Relaxed structures from a DFT study of an O vacancy near the interface of amorphous Al2O3 on amorphous InGa3Zn2O8

They can include metastable forms and reference structures, such as a clean host or a free molecule. Learned potentials proposed many of the starting structures, and made any amorphous part.

A periodic cell (Al52Ga30In10O157Zn20, charge +2), relaxed in r2SCAN:
269
Lattice="11 0 0 0 11 0 0 0 25.3497" pbc="T T T"
O 0.219 9.953 0.238
Ga 8.393 3.81 0.312
In 2.445 3.847 0.468
Zn 7.367 0.273 0.578
Zn 3.722 0.59 0.663
Ga 9.465 9.095 0.859
Ga 5.4 4.86 1.001
O 3.673 5.503 1.046
O 5.761 3.035 1.218
O 8.93 5.409 1.16
Ga 3.074 7.272 1.153
In 10.899 6.172 1.265
O 1.318 7.795 1.322
O 3.03 2.237 1.67
O 9.026 2.786 1.716
O 3.213 10.074 1.725
O 0.337 0.944 1.801
Zn 10.947 2.838 1.8
Zn 1.332 9.948 1.923
O 6.169 0.283 2.149
O 8.891 10.531 2.06
O 0.851 4.453 2.291
O 9.737 7.802 2.298
Ga 5.992 1.995 2.686
O 5.889 5.519 2.689
Zn 8.22 6.393 2.725
O 3.891 7.754 2.736
O 7.088 7.969 2.82
Ga 10.146 0.352 3.178
Zn 8.671 3.647 3.36
Ga 5.545 7.275 3.411
Ga 3.799 9.829 3.436
In 7.238 9.947 3.399
Ga 2.806 1.984 3.457
O 0.285 9.841 3.616
O 4.618 2.526 3.888
O 0.866 6.691 3.853
Ga 10.635 8.067 3.913
O 7.243 2.412 3.951
Zn 4.768 4.569 3.962
O 2.836 0.313 4.128
Ga 1.242 4.782 4.075
O 9.951 1.853 4.305
O 8.587 5.263 4.294
O 5.386 9.636 4.341
Zn 2.685 7.121 4.402
O 1.734 2.931 4.562
O 3.068 5.219 4.65
O 8.623 10.649 4.847
O 2.929 8.89 5.019
Zn 1.553 10.329 5.122
Ga 8.25 1.481 5.237
O 5.153 7.165 5.208
Ga 5.447 2.419 5.602
O 5.864 4.239 5.625
O 9.941 7.976 5.587
O 0.46 4.674 5.798
Zn 10.632 2.893 5.907
Ga 4.6 8.827 5.99
O 6.595 1.078 6.1
In 7.763 4.99 6.242
O 8.686 2.845 6.516
In 2.377 3.839 6.542
Zn 4.741 5.821 6.475
Zn 10.702 6.331 6.556
O 3.998 2.43 6.746
In 9.081 9.555 6.673
O 0.5 10.284 6.677
O 4.502 10.43 6.974
O 7.045 9.134 7.169
O 0.913 2.442 7.445
O 1.319 7.064 7.379
Ga 6.275 10.782 7.448
O 9.177 5.71 7.494
O 6.279 5.965 7.677
Zn 1.46 0.56 7.772
O 3.534 5.084 7.752
O 4.191 8.024 7.795
Ga 0.817 8.734 7.757
O 8.8 0.227 8.079
Ga 4.403 1.927 8.462
In 8.027 2.215 8.521
O 10.079 8.819 8.454
O 6.099 1.201 8.695
Zn 2.812 6.69 8.696
Ga 3.824 9.781 8.662
In 6.164 7.811 8.778
O 3.119 0.729 8.889
O 1.99 9.532 8.877
Ga 5.484 4.819 9.025
Ga 0.368 2.728 9.229
O 7.147 3.997 9.169
Zn 8.796 5.12 9.276
O 9.655 3.218 9.556
O 5.504 9.749 9.55
O 0.235 0.86 9.701
O 4.486 3.307 9.666
O 1.597 3.958 9.838
Ga 9.569 10.927 9.785
Ga 9.489 7.908 9.928
O 4.866 6.3 9.986
O 7.76 7.338 9.995
Zn 1.892 0.038 10.369
O 10.037 6.231 10.408
Zn 6.285 0.264 10.565
O 8.201 1.013 10.564
O 2.054 6.932 10.589
Ga 3.071 3.363 10.835
O 9.807 9.477 10.986
In 0.726 5.395 11.212
O 3.013 9.799 11.286
O 2.445 1.754 11.503
In 9.15 2.599 11.691
Zn 7.877 6.314 11.749
Ga 4.479 6.356 11.788
Ga 2.198 8.288 11.86
O 5.324 1.035 12.068
O 0.001 3.528 12.086
O 3.552 4.675 12.056
O 8.224 4.467 12.176
O 6.11 6.897 12.448
Zn 3.67 0.18 12.495
O 10.29 1.052 12.819
Ga 1.061 1.564 12.774
Ga 9.878 9.124 12.845
O 3.5 7.473 12.949
O 8.537 7.842 12.985
O 0.655 8.341 12.999
O 0.684 5.646 13.323
Ga 6.2 1.867 13.418
O 1.97 0.063 13.474
O 8.047 2.116 13.648
Ga 6.78 8.252 13.553
O 6.009 3.679 13.702
Zn 4.131 4.12 13.775
O 6.615 10.049 13.796
Al 0.153 4.064 13.851
Al 7.841 4.102 13.861
O 1.363 2.783 14.068
Al 0.744 7.08 14.286
O 9.738 10.03 14.448
Ga 9.468 0.947 14.59
O 9.552 4.041 14.64
O 7.524 5.614 14.844
Al 3.774 7.506 14.767
O 4.232 5.715 15.011
O 5.554 1.375 15.142
O 5.791 7.635 15.107
O 3.4 9.301 15.079
Al 2.037 10.481 15.104
O 2.137 6.831 15.294
Al 6.526 10.865 15.326
O 10.383 7.291 15.357
O 3.341 3.427 15.521
Al 5.897 5.814 15.651
Al 8.823 6.503 15.745
Al 1.53 2.5 15.835
Al 2.575 5.129 15.846
O 8.114 0.393 15.945
O 10.576 1.906 15.925
O 0.873 4.295 15.929
Al 9.996 9.009 15.941
O 0.735 9.668 16.043
O 2.362 0.932 16.057
O 8.316 8.223 16.114
Al 4.854 2.714 16.187
Al 9.878 3.579 16.412
O 5.866 4.155 16.519
O 5.792 9.836 16.53
Al 6.637 8.242 16.747
Al 4.127 9.375 16.697
O 8.176 2.913 17.041
O 9.059 5.213 16.994
O 4.156 7.68 17.076
O 6.726 6.413 17.231
Al 7.369 4.466 17.419
Al 8.093 1.234 17.504
O 2.69 5.293 17.597
O 4.437 1.973 17.703
O 3.041 10.198 17.708
O 1.67 2.562 17.78
Al 1.253 9.648 17.76
Al 2.822 1.034 17.919
Al 2.924 6.97 18.087
O 10.312 9.151 18.148
O 10.459 3.501 18.223
O 1.513 7.99 18.248
Al 1.297 4.339 18.317
O 6.669 0.657 18.385
O 9.479 0.827 18.539
Al 0.052 1.814 18.549
O 6.946 8.606 18.475
O 1.048 0.217 18.596
O 0.272 5.777 18.617
Al 9.6 5.125 18.924
Al 7.361 6.909 18.965
Al 10.87 7.489 18.965
O 9.113 6.922 19.084
O 7.548 4.895 19.15
Al 5.271 1.638 19.27
Al 6.539 10.129 19.402
Al 9.588 10.255 19.394
O 3.523 0.958 19.709
O 3.524 6.753 19.742
O 5.003 9.336 19.971
O 2.016 4.224 20.077
O 6.041 3.006 20.219
O 0.619 1.898 20.253
O 6.145 6.636 20.299
O 8.078 9.997 20.311
Al 1.177 0.154 20.465
Al 6.296 4.79 20.614
O 9.903 4.793 20.648
Al 4.769 7.719 20.573
O 5.864 0.538 20.674
O 0.284 7.551 20.705
O 2.31 9.71 20.654
Al 3.955 10.556 20.739
Al 3.012 5.471 20.84
O 10.596 10.382 20.808
Al 1.435 3.012 21.27
Al 0.167 5.845 21.485
Al 6.766 1.883 21.568
O 4.499 4.791 21.553
Al 1.813 8.163 21.592
O 8.44 2.588 21.898
O 1.888 6.258 21.923
O 3.77 8.017 22.034
Al 9.016 4.327 22.127
O 7.301 4.995 22.129
Al 7.943 9.948 22.064
O 1.227 0.447 22.256
O 2.851 2.506 22.296
O 0.51 3.954 22.399
O 4.045 10.931 22.519
Al 10.835 10.298 22.636
Al 4.265 3.468 22.728
O 6.497 9.215 22.688
O 7.46 0.514 22.783
O 9.967 6.002 22.791
O 9.347 9.172 22.783
O 5.78 2.602 22.879
Al 2.654 0.876 23.091
O 0.961 8.878 23.079
Al 8.731 1.729 23.483
Al 9.485 7.519 23.478
Al 5.503 10.631 23.507
Al 6.786 5.78 23.622
Al 4.158 7.973 23.735
O 10.156 0.666 23.848
O 9.35 3.688 23.966
O 5.446 6.822 24.04
O 7.865 7.111 23.969
Al 0.115 4.016 24.082
Al 6.686 8.401 24.334
O 4.162 3.553 24.502
O 5.082 9.242 24.603
O 2.2 0.606 24.734
Al 5.828 2.554 24.737
O 2.763 7.836 24.735
O 5.303 0.831 24.835
O 7.648 2.029 24.92
Al 1.036 8.436 24.851
O 6.704 4.592 24.951
O 0.969 5.221 25.016
O 10.34 7.711 25
O 0.605 2.662 25.148
Al 0.468 0.811 25.242
O 7.8 9.414 25.342

A periodic cell (Al52Ga30In10O157Zn20, charge +2), relaxed in r2SCAN:
269
Lattice="11 0 0 0 11 0 0 0 25.3497" pbc="T T T"
Ga 8.286 3.87 0.196
O 7.793 9.312 0.191
O 5.33 6.964 0.252
O 0.141 9.83 0.314
In 2.376 3.821 0.555
Zn 7.564 0.323 0.721
Zn 3.584 0.615 0.731
Ga 5.369 5.112 0.915
Ga 9.489 9.024 0.938
Ga 3.247 7.218 1.038
O 8.823 5.437 1.107
O 5.761 3.175 1.208
O 1.383 7.686 1.213
O 3.532 5.374 1.324
In 10.863 6.122 1.267
O 8.893 2.795 1.591
O 2.948 2.2 1.714
O 3.229 10.033 1.742
O 0.274 0.906 1.798
Zn 10.82 2.772 1.754
Zn 1.364 9.721 1.894
O 6.19 0.327 2.125
O 8.896 10.519 2.11
O 0.693 4.381 2.332
O 9.743 7.737 2.336
Ga 5.974 2.057 2.614
O 5.928 5.527 2.707
Zn 8.149 6.391 2.707
O 3.868 7.751 2.744
O 7.053 8.019 2.758
Ga 10.188 0.294 3.21
Zn 8.586 3.699 3.234
Ga 5.534 7.262 3.369
In 7.205 9.978 3.42
Ga 2.783 1.956 3.501
Ga 3.791 9.806 3.453
O 0.309 9.765 3.6
Zn 4.712 4.561 3.846
O 0.874 6.657 3.825
O 7.231 2.431 3.906
O 4.601 2.522 3.857
Ga 10.635 8.007 3.944
Ga 1.214 4.761 4.073
O 2.831 0.288 4.158
O 9.972 1.835 4.265
O 8.617 5.271 4.251
Zn 2.703 7.093 4.306
O 5.375 9.695 4.371
O 1.714 2.916 4.593
O 3.061 5.192 4.663
O 8.631 10.659 4.842
O 2.916 8.85 5.023
Zn 1.549 10.281 5.114
Ga 8.271 1.516 5.173
O 5.186 7.197 5.181
Ga 5.464 2.453 5.546
O 5.874 4.263 5.555
O 9.957 7.964 5.614
O 0.473 4.679 5.817
Zn 10.669 2.876 5.853
Ga 4.579 8.818 5.979
O 6.618 1.119 6.063
In 7.775 5.002 6.187
Zn 4.772 5.802 6.383
O 8.706 2.872 6.455
In 2.4 3.849 6.534
Zn 10.713 6.316 6.583
O 4.031 2.444 6.722
In 9.098 9.575 6.65
O 0.506 10.28 6.67
O 4.495 10.433 6.962
O 7.063 9.163 7.168
O 0.93 2.437 7.416
O 1.313 7.054 7.422
Ga 6.271 10.803 7.355
O 9.15 5.746 7.472
O 6.287 5.991 7.624
Zn 1.485 0.569 7.732
O 3.609 5.082 7.733
O 4.189 8.041 7.775
Ga 0.829 8.738 7.755
O 8.844 0.261 8.023
Ga 4.424 1.927 8.434
In 8.018 2.215 8.431
O 10.084 8.854 8.434
Zn 2.87 6.706 8.641
O 6.108 1.167 8.661
In 6.166 7.821 8.735
Ga 3.834 9.794 8.658
O 3.127 0.746 8.872
Ga 5.449 4.823 8.934
O 1.998 9.547 8.873
O 7.118 3.985 9.079
Ga 0.366 2.736 9.189
Zn 8.765 5.105 9.228
O 9.638 3.215 9.47
O 5.471 9.709 9.593
O 0.238 0.879 9.684
O 4.505 3.293 9.655
Ga 9.585 10.929 9.723
O 1.639 3.952 9.759
O 4.887 6.305 9.941
Ga 9.474 7.908 9.868
O 7.747 7.358 9.979
Zn 1.894 0.08 10.341
O 10.036 6.237 10.334
Zn 6.291 0.242 10.524
O 8.205 0.989 10.522
O 2.111 6.958 10.538
Ga 3.083 3.359 10.806
O 9.809 9.477 10.931
In 0.761 5.433 11.066
O 2.989 9.852 11.289
O 2.469 1.763 11.526
In 9.14 2.59 11.59
Zn 7.852 6.319 11.699
Ga 4.477 6.376 11.726
Ga 2.205 8.318 11.801
O 10.989 3.558 11.879
O 5.339 1.025 12.04
O 3.551 4.699 12.013
O 8.214 4.465 12.094
O 6.1 6.902 12.437
Zn 3.693 0.181 12.505
O 10.334 1.125 12.775
Ga 1.121 1.528 12.812
Ga 9.887 9.105 12.757
O 3.52 7.519 12.891
O 8.531 7.848 12.947
O 0.667 8.342 12.928
O 0.685 5.65 13.201
Ga 6.212 1.864 13.38
Ga 6.778 8.28 13.504
O 2.019 0.068 13.557
O 8.059 2.115 13.585
Al 0.095 4.062 13.576
O 6.021 3.68 13.658
Zn 4.155 4.153 13.72
Al 7.847 4.106 13.78
O 6.601 10.064 13.796
O 1.347 2.892 14.007
Al 0.768 7.057 14.187
O 9.784 10.065 14.325
Ga 9.473 0.973 14.514
O 9.595 4.047 14.498
Al 3.78 7.54 14.687
O 7.544 5.619 14.777
O 4.281 5.763 14.973
O 5.577 1.408 15.118
O 5.812 7.669 15.098
O 2.158 6.821 15.201
O 10.402 7.32 15.237
O 3.391 9.264 15.162
Al 2.051 10.478 15.205
Al 6.516 10.887 15.328
O 3.362 3.478 15.471
Al 5.938 5.857 15.616
Al 8.845 6.538 15.665
O 10.616 1.936 15.796
Al 1.527 2.535 15.768
Al 2.696 5.203 15.84
Al 10.019 9.037 15.775
O 8.149 0.36 15.911
O 0.933 4.343 16.045
O 2.347 0.992 16.059
Al 4.877 2.757 16.146
O 8.363 8.277 16.052
O 0.69 9.696 16.123
Al 9.878 3.563 16.271
O 5.898 4.203 16.483
O 5.757 9.864 16.528
Al 6.663 8.301 16.685
O 8.209 2.897 16.802
O 9.169 5.217 16.828
Al 4.11 9.32 16.807
Al 7.496 4.473 17.237
O 6.88 6.439 17.156
O 4.241 7.652 17.243
Al 8.142 1.267 17.447
O 4.412 2.015 17.641
O 2.724 5.328 17.611
O 2.956 10.23 17.674
O 1.674 2.622 17.794
Al 2.791 1.074 17.92
Al 1.161 4.413 17.865
Al 1.206 9.642 17.889
O 10.43 3.502 18.131
O 6.681 0.752 18.325
Al 3.064 6.921 18.34
O 1.593 7.948 18.346
O 10.394 9.155 18.338
O 7.023 8.688 18.405
O 9.511 0.917 18.537
O 1.03 0.296 18.692
Al 0.12 1.909 18.655
O 0.371 5.678 18.804
Al 7.47 7.034 18.828
O 7.81 4.619 18.969
Al 9.651 5.025 18.979
O 9.183 6.831 19.006
Al 10.921 7.464 19.023
Al 5.232 1.683 19.193
Al 6.508 10.207 19.342
Al 9.566 10.333 19.414
O 3.537 1.004 19.664
O 4.899 9.412 19.728
O 6.255 6.465 19.988
O 3.736 6.678 19.964
O 5.93 3.117 20.155
O 0.868 2.122 20.338
Al 6.647 4.755 20.286
O 8.036 10.107 20.261
Al 1.092 0.259 20.591
O 5.829 0.617 20.617
Al 5.108 7.849 20.631
O 9.872 4.697 20.716
O 2.204 9.805 20.665
Al 3.888 10.549 20.668
O 0.188 7.579 20.756
O 10.491 10.507 20.859
Al 6.556 2.001 21.497
Al 1.7 3.097 21.545
O 3.23 4.244 21.503
Al 0.074 5.886 21.603
Al 3.359 6.029 21.604
Al 1.699 8.255 21.622
O 6.358 8.501 21.707
Al 7.667 9.574 21.918
O 8.252 2.363 21.99
O 7.273 4.877 21.964
O 3.635 8.042 21.956
O 1.739 6.414 22.091
Al 8.967 4.24 22.199
O 1.045 0.374 22.387
O 0.558 4.053 22.435
O 4.005 10.8 22.489
O 2.72 2.185 22.66
O 9.142 9.032 22.734
Al 10.631 10.212 22.659
O 5.598 2.614 22.85
Al 3.999 3.341 22.848
O 9.744 6.008 22.778
O 7.138 0.049 22.915
O 4.825 6.107 22.89
O 0.84 8.891 23.109
Al 2.537 0.542 23.207
Al 6.509 5.681 23.357
Al 8.446 1.34 23.461
Al 9.186 7.441 23.563
Al 4.255 7.788 23.606
Al 5.439 10.738 23.558
O 9.936 0.469 23.924
O 9.317 3.711 23.945
O 7.478 7.051 23.971
Al 0.081 3.899 24.105
O 5.375 9.078 24.18
O 4.058 3.607 24.576
O 2.84 7.845 24.639
O 6.599 4.519 24.738
O 2.079 0.307 24.842
O 5.057 0.891 24.835
Al 5.71 2.614 24.774
Al 1.011 8.334 24.815
O 7.502 1.91 24.858
O 10.229 7.633 24.986
O 0.555 2.521 25.112
O 0.893 5.122 25.05
Al 6.582 8.136 25.093
Al 0.371 0.682 25.287

A periodic cell (Al52Ga30In10O157Zn20, charge +2), relaxed in r2SCAN:
269
Lattice="11 0 0 0 11 0 0 0 25.3497" pbc="T T T"
O 0.226 9.948 0.235
Ga 8.394 3.803 0.308
In 2.447 3.842 0.456
Zn 7.353 0.268 0.568
Zn 3.725 0.592 0.664
Ga 9.467 9.094 0.858
Ga 5.402 4.86 0.998
O 3.673 5.496 1.05
O 5.755 3.034 1.215
O 8.925 5.405 1.159
Ga 3.072 7.263 1.157
In 10.895 6.167 1.267
O 1.317 7.788 1.329
O 3.028 2.241 1.673
O 9.031 2.783 1.714
O 3.216 10.08 1.732
O 0.34 0.944 1.795
Zn 10.953 2.84 1.793
Zn 1.335 9.945 1.92
O 6.168 0.285 2.15
O 8.893 10.53 2.06
O 0.843 4.457 2.299
O 9.737 7.8 2.303
Ga 5.993 1.997 2.683
O 5.892 5.519 2.687
Zn 8.218 6.398 2.72
O 3.892 7.753 2.737
O 7.085 7.973 2.819
Ga 10.149 0.355 3.169
Zn 8.673 3.656 3.35
Ga 5.546 7.274 3.409
Ga 3.801 9.839 3.442
In 7.238 9.95 3.396
Ga 2.805 1.988 3.459
O 0.287 9.843 3.615
O 7.246 2.419 3.944
O 4.62 2.529 3.888
O 0.867 6.695 3.869
Ga 10.636 8.07 3.915
Zn 4.764 4.571 3.955
O 2.837 0.32 4.136
Ga 1.243 4.786 4.081
O 9.958 1.85 4.303
O 8.592 5.27 4.289
O 5.387 9.648 4.349
Zn 2.69 7.126 4.396
O 1.737 2.936 4.568
O 3.071 5.224 4.652
O 8.617 10.654 4.848
O 2.93 8.895 5.021
Zn 1.55 10.331 5.123
Ga 8.255 1.489 5.228
O 5.157 7.173 5.207
Ga 5.447 2.428 5.601
O 5.866 4.247 5.619
O 9.949 7.984 5.593
O 0.465 4.677 5.808
Zn 10.64 2.891 5.903
Ga 4.598 8.833 5.991
O 6.6 1.093 6.099
In 7.767 4.997 6.234
O 8.689 2.857 6.504
In 2.38 3.841 6.55
Zn 4.747 5.824 6.468
Zn 10.706 6.335 6.557
In 9.084 9.563 6.668
O 0.505 10.289 6.683
O 4.004 2.435 6.753
O 4.503 10.436 6.979
O 7.049 9.141 7.178
O 0.916 2.442 7.447
O 1.307 7.07 7.408
Ga 6.279 10.79 7.432
O 9.173 5.726 7.49
O 6.282 5.97 7.674
Zn 1.468 0.565 7.778
O 3.544 5.09 7.752
O 4.192 8.031 7.792
Ga 0.815 8.746 7.771
O 8.807 0.241 8.059
Ga 4.41 1.928 8.467
In 8.024 2.216 8.504
O 10.076 8.861 8.477
O 6.103 1.193 8.697
Zn 2.827 6.702 8.691
Ga 3.828 9.787 8.669
In 6.166 7.814 8.78
O 3.124 0.736 8.904
O 1.994 9.542 8.886
Ga 5.482 4.823 9.018
Ga 0.364 2.731 9.231
O 7.144 3.996 9.166
Zn 8.793 5.122 9.266
O 9.646 3.215 9.538
O 5.494 9.735 9.572
O 0.237 0.862 9.701
O 4.493 3.308 9.67
O 1.61 3.961 9.819
Ga 9.58 10.908 9.759
Ga 9.488 7.913 9.935
O 4.866 6.303 9.983
O 7.763 7.331 9.996
Zn 1.891 0.051 10.383
O 10.05 6.234 10.385
Zn 6.289 0.251 10.567
O 8.206 0.99 10.552
O 2.075 6.95 10.591
Ga 3.076 3.368 10.833
O 9.81 9.477 10.996
In 0.748 5.415 11.173
O 3.003 9.814 11.307
O 2.446 1.774 11.528
In 9.129 2.576 11.669
Zn 7.875 6.308 11.752
Ga 4.476 6.362 11.785
Ga 2.203 8.297 11.878
O 10.995 3.517 12.003
O 5.327 1.035 12.064
O 3.54 4.685 12.055
O 8.254 4.465 12.185
O 6.111 6.892 12.445
Zn 3.675 0.188 12.508
O 10.298 1.084 12.841
Ga 1.073 1.586 12.808
Ga 9.877 9.116 12.851
O 3.504 7.473 12.957
O 8.537 7.836 12.983
O 0.659 8.339 13.009
O 0.635 5.644 13.298
Ga 6.197 1.87 13.416
O 1.974 0.09 13.494
O 8.044 2.119 13.646
Ga 6.779 8.248 13.553
O 6.009 3.684 13.683
Al 0.067 4.056 13.719
Zn 4.133 4.131 13.773
O 6.617 10.047 13.79
Al 7.839 4.096 13.863
O 1.297 2.851 14.1
Al 0.732 7.062 14.284
O 9.742 10.028 14.449
Ga 9.469 0.946 14.6
O 9.565 4.039 14.647
O 7.529 5.609 14.842
Al 3.771 7.499 14.78
O 4.241 5.712 15.017
O 5.552 1.374 15.136
O 5.796 7.632 15.105
O 3.389 9.298 15.075
Al 2.031 10.483 15.116
O 2.13 6.795 15.278
Al 6.527 10.864 15.321
O 10.379 7.284 15.361
O 3.338 3.421 15.51
Al 5.904 5.811 15.653
Al 8.819 6.498 15.758
O 8.114 0.389 15.943
O 10.572 1.899 15.934
Al 1.498 2.499 15.864
Al 2.597 5.118 15.872
Al 9.995 9.004 15.948
O 0.732 9.665 16.049
O 2.353 0.939 16.058
O 0.903 4.279 16.146
O 8.315 8.222 16.114
Al 4.848 2.709 16.188
Al 9.886 3.571 16.43
O 5.867 4.147 16.512
O 5.79 9.836 16.523
Al 6.635 8.241 16.746
Al 4.124 9.381 16.69
O 8.171 2.9 17.035
O 9.054 5.2 16.995
O 4.15 7.684 17.055
O 6.727 6.41 17.228
Al 7.367 4.45 17.422
Al 8.095 1.225 17.509
O 2.744 5.299 17.617
O 4.435 1.967 17.703
O 3.034 10.197 17.702
O 1.663 2.521 17.819
Al 1.249 9.639 17.768
Al 2.818 1.029 17.931
Al 2.939 6.976 18.098
O 10.308 9.136 18.145
O 10.43 3.478 18.248
Al 1.277 4.342 18.215
O 1.517 7.982 18.25
O 6.667 0.647 18.382
O 9.475 0.812 18.548
O 6.941 8.6 18.474
O 1.037 0.194 18.621
Al 0.049 1.805 18.584
O 0.261 5.77 18.592
Al 9.6 5.112 18.93
Al 7.359 6.903 18.966
Al 10.87 7.473 18.964
O 7.54 4.887 19.15
O 9.109 6.912 19.087
Al 5.272 1.627 19.27
Al 6.539 10.122 19.407
Al 9.59 10.239 19.398
O 3.532 0.944 19.71
O 3.53 6.766 19.752
O 5.006 9.329 19.977
O 1.997 4.23 20.052
O 6.042 2.996 20.217
O 0.61 1.874 20.286
O 6.148 6.632 20.305
O 8.078 9.981 20.313
Al 1.169 0.132 20.483
Al 6.291 4.782 20.612
Al 4.776 7.715 20.592
O 5.873 0.53 20.675
O 9.9 4.788 20.654
O 0.29 7.53 20.702
O 2.312 9.695 20.66
Al 3.953 10.543 20.744
Al 3.007 5.46 20.816
O 10.59 10.36 20.82
Al 1.44 3.023 21.249
O 4.496 4.78 21.537
Al 0.178 5.825 21.49
Al 6.766 1.876 21.566
Al 1.817 8.144 21.594
O 8.438 2.578 21.9
O 1.902 6.248 21.922
O 3.775 8.019 22.046
Al 9.011 4.32 22.128
O 7.297 4.987 22.13
Al 7.943 9.938 22.066
O 1.229 0.411 22.274
O 2.846 2.496 22.283
O 0.524 3.959 22.396
O 4.05 10.93 22.521
Al 10.833 10.277 22.646
Al 4.261 3.46 22.715
O 6.497 9.203 22.687
O 7.457 0.503 22.79
O 9.978 5.99 22.801
O 9.342 9.162 22.794
O 5.777 2.596 22.875
Al 2.655 0.873 23.09
O 0.953 8.848 23.082
Al 8.731 1.721 23.484
Al 9.49 7.508 23.481
Al 5.51 10.628 23.504
Al 6.785 5.776 23.622
Al 4.162 7.972 23.744
O 10.154 0.659 23.853
O 9.352 3.682 23.962
O 7.867 7.104 23.968
Al 0.116 4.022 24.075
O 5.448 6.818 24.05
Al 6.69 8.395 24.335
O 4.159 3.549 24.491
O 5.088 9.242 24.607
O 2.207 0.614 24.738
Al 5.827 2.554 24.731
O 2.767 7.836 24.745
O 5.309 0.828 24.838
O 7.647 2.029 24.919
O 6.703 4.585 24.948
Al 1.036 8.425 24.855
O 0.97 5.222 25.02
O 10.336 7.706 25.009
O 0.606 2.664 25.142
Al 0.471 0.81 25.236
O 7.8 9.409 25.345
